Relaxed point defects in CaMgSi2O6 (P-1)

Each is one defect in a periodic cell, named by the atoms that it adds and removes. Nearby atoms may have rearranged, and its site needn't be the most stable one. Unless it was free, the lattice is the bulk crystal's, which may come from another functional.

One interstitial He atom (Ca3HeMg3O18Si6), relaxed in r2SCAN with the lattice free:
31
Lattice="-1.5771 7.0089 -0.0097 0.1452 -3.4865 6.7862 7.6574 -0.0006 0.0015" pbc="T T T"
Si 1.75 5.128 0.295
O 0.583 6.314 0.366
O 0.91 3.734 0.643
O 4.084 1.936 1.266
O 2.918 5.334 1.366
O 7.413 -0.666 1.551
O 1.359 1.429 1.629
Ca 5.006 4.183 1.602
Si 1.279 -0.195 1.689
Mg 5.809 0.603 1.701
Si 0.531 2.797 1.948
O 6.627 2.504 2.02
O 2.112 -0.597 3.021
O 1.243 3.404 3.269
Ca 3.107 1.76 3.384
Mg 2.316 5.26 3.377
O 4.992 0.123 3.508
O 4.069 4.072 3.735
He 7.188 -1.11 3.771
Si 5.686 0.744 4.838
O -0.414 1.059 4.785
Mg 0.405 2.923 5.058
Si 4.937 3.705 5.056
O -1.19 4.172 5.13
Ca 1.23 -0.666 5.181
O 4.835 2.09 5.159
O 3.31 -1.801 5.401
O 2.145 1.565 5.5
O 5.314 -0.203 6.138
O 5.665 -2.768 6.386
Si 4.48 -1.601 6.47
